Relaxed crystal structures

LaHf3As4 (P63/mmc), relaxed in r2SCAN+rVV10:
{"group": "P6_3/mmc", "cell": {"a": 3.865, "c": 26.852}, "sites": [["La", "2c", "1/3", "2/3", 0.25], ["Hf", "2a", 0, 0, 0], ["Hf", "4f", "1/3", "2/3", 0.1128], ["As", "4e", 0, 0, 0.1714], ["As", "4f", "1/3", "2/3", 0.5568]]}

LaHf3As4 (R-3m), relaxed in r2SCAN+rVV10:
{"group": "R-3m", "cell": {"a": 3.907, "c": 39.635}, "sites": [["La", "3a", 0, 0, 0], ["Hf", "3b", 0, 0, 0.5], ["Hf", "6c", 0, 0, 0.4198], ["As", "6c", 0, 0, 0.2833], ["As", "6c", 0, 0, 0.1272]]}

LaHf3As4 (P63/mmc), relaxed in r2SCAN+rVV10:
{"group": "P6_3/mmc", "cell": {"a": 3.896, "c": 52.784}, "sites": [["As", "2a", 0, 0, 0], ["Hf", "4f", "1/3", "2/3", 0.0275], ["As", "4f", "2/3", "1/3", 0.0583], ["Hf", "4f", "1/3", "2/3", 0.0893], ["As", "4e", 0, 0, 0.1166], ["La", "4f", "2/3", "1/3", 0.1541], ["As", "4f", "1/3", "2/3", 0.1918], ["Hf", "4e", 0, 0, 0.2194], ["As", "2d", "2/3", "1/3", 0.25]]}

LaHf3As4 (P-3m1), relaxed in r2SCAN+rVV10:
{"group": "P-3m1", "cell": {"a": 3.914, "c": 131.069}, "sites": [["As", "1a", 0, 0, 0], ["La", "2d", "1/3", "2/3", 0.0149], ["As", "2d", "2/3", "1/3", 0.0297], ["La", "2c", 0, 0, 0.0446], ["As", "2d", "1/3", "2/3", 0.0594], ["La", "2d", "2/3", "1/3", 0.0743], ["As", "2c", 0, 0, 0.0891], ["La", "2d", "1/3", "2/3", 0.1039], ["As", "2d", "2/3", "1/3", 0.1189], ["La", "2c", 0, 0, 0.1333], ["As", "2d", "1/3", "2/3", 0.1488], ["Hf", "2d", "2/3", "1/3", 0.1599], ["As", "2c", 0, 0, 0.1721], ["Hf", "2d", "2/3", "1/3", 0.1839], ["As", "2d", "1/3", "2/3", 0.1959], ["Hf", "2d", "2/3", "1/3", 0.2083], ["As", "2c", 0, 0, 0.2193], ["Hf", "2d", "1/3", "2/3", 0.2302], ["As", "2d", "2/3", "1/3", 0.2427], ["Hf", "2d", "1/3", "2/3", 0.2552], ["As", "2c", 0, 0, 0.2661], ["Hf", "2d", "2/3", "1/3", 0.277], ["As", "2d", "1/3", "2/3", 0.2895], ["Hf", "2d", "2/3", "1/3", 0.302], ["As", "2c", 0, 0, 0.3129], ["Hf", "2d", "1/3", "2/3", 0.3238], ["As", "2d", "2/3", "1/3", 0.3363], ["Hf", "2d", "1/3", "2/3", 0.3487], ["As", "2c", 0, 0, 0.3596], ["Hf", "2d", "2/3", "1/3", 0.3706], ["As", "2d", "1/3", "2/3", 0.383], ["Hf", "2d", "2/3", "1/3", 0.3955], ["As", "2c", 0, 0, 0.4064], ["Hf", "2d", "1/3", "2/3", 0.4173], ["As", "2d", "2/3", "1/3", 0.4298], ["Hf", "2d", "1/3", "2/3", 0.4423], ["As", "2c", 0, 0, 0.4532], ["Hf", "2d", "2/3", "1/3", 0.4641], ["As", "2d", "1/3", "2/3", 0.4766], ["Hf", "2d", "2/3", "1/3", 0.4891], ["As", "1b", 0, 0, 0.5]]}

LaHf3As4 (Pmmn), relaxed in r2SCAN+rVV10:
{"group": "Pmmn", "origin": 2, "cell": {"a": 3.862, "b": 13.075, "c": 13.736}, "sites": [["La", "4e", 0.25, 0.1185, 0.0416], ["Hf", "4e", 0.75, 0.1196, 0.3067], ["Hf", "4e", 0.25, 0.1177, 0.5393], ["Hf", "4e", 0.75, 0.1217, 0.7742], ["As", "4e", 0.25, 0.0061, 0.85], ["As", "4e", 0.25, -0.0004, 0.3822], ["As", "2a", 0.25, 0.25, 0.2293], ["As", "2a", 0.25, 0.25, 0.6949], ["As", "2b", 0.75, 0.25, 0.4644], ["As", "2b", 0.75, 0.25, 0.9271]]}

LaHf3As4 (P63/mmc), relaxed in r2SCAN+rVV10:
{"group": "P6_3/mmc", "cell": {"a": 3.846, "c": 27.166}, "sites": [["La", "2a", 0, 0, 0], ["As", "4f", "1/3", "2/3", 0.0742], ["Hf", "4f", "2/3", "1/3", 0.1283], ["As", "4e", 0, 0, 0.1893], ["Hf", "2d", "2/3", "1/3", 0.25]]}

LaHf3As4 (Pbam), relaxed in r2SCAN+rVV10:
{"group": "Pbam", "cell": {"a": 13.535, "b": 19.743, "c": 3.899}, "sites": [["Hf", "2a", 0, 0, 0], ["La", "2c", 0.5, 0, 0], ["La", "4h", 0.246, 0.0005, 0.5], ["As", "4h", 0.927, 0.0874, 0.5], ["As", "4g", 0.1571, 0.0939, 0], ["As", "4h", 0.4136, 0.0978, 0.5], ["As", "4g", 0.6688, 0.0973, 0], ["Hf", "4g", 0.327, 0.1692, 0], ["Hf", "4h", 0.0831, 0.1705, 0.5], ["Hf", "4h", 0.582, 0.1682, 0.5], ["Hf", "4g", 0.8401, 0.165, 0], ["As", "4g", -0.002, 0.251, 0], ["As", "4h", 0.2514, 0.2534, 0.5]]}

LaHf3As4 (P-6m2), relaxed in r2SCAN+rVV10:
{"group": "P-6m2", "cell": {"a": 3.892, "c": 52.849}, "sites": [["As", "1a", 0, 0, 0], ["Hf", "2h", "1/3", "2/3", 0.0307], ["As", "2i", "2/3", "1/3", 0.0583], ["La", "2g", 0, 0, 0.0958], ["As", "2h", "1/3", "2/3", 0.1334], ["Hf", "2i", "2/3", "1/3", 0.161], ["As", "2g", 0, 0, 0.1917], ["Hf", "2i", "2/3", "1/3", 0.2223], ["As", "2h", "1/3", "2/3", 0.2499], ["La", "2g", 0, 0, 0.2877], ["As", "2i", "2/3", "1/3", 0.3251], ["Hf", "2h", "1/3", "2/3", 0.3524], ["As", "2g", 0, 0, 0.3835], ["Hf", "2h", "1/3", "2/3", 0.4144], ["As", "2i", "2/3", "1/3", 0.4417], ["Hf", "2g", 0, 0, 0.4689], ["As", "1d", "1/3", "2/3", 0.5]]}
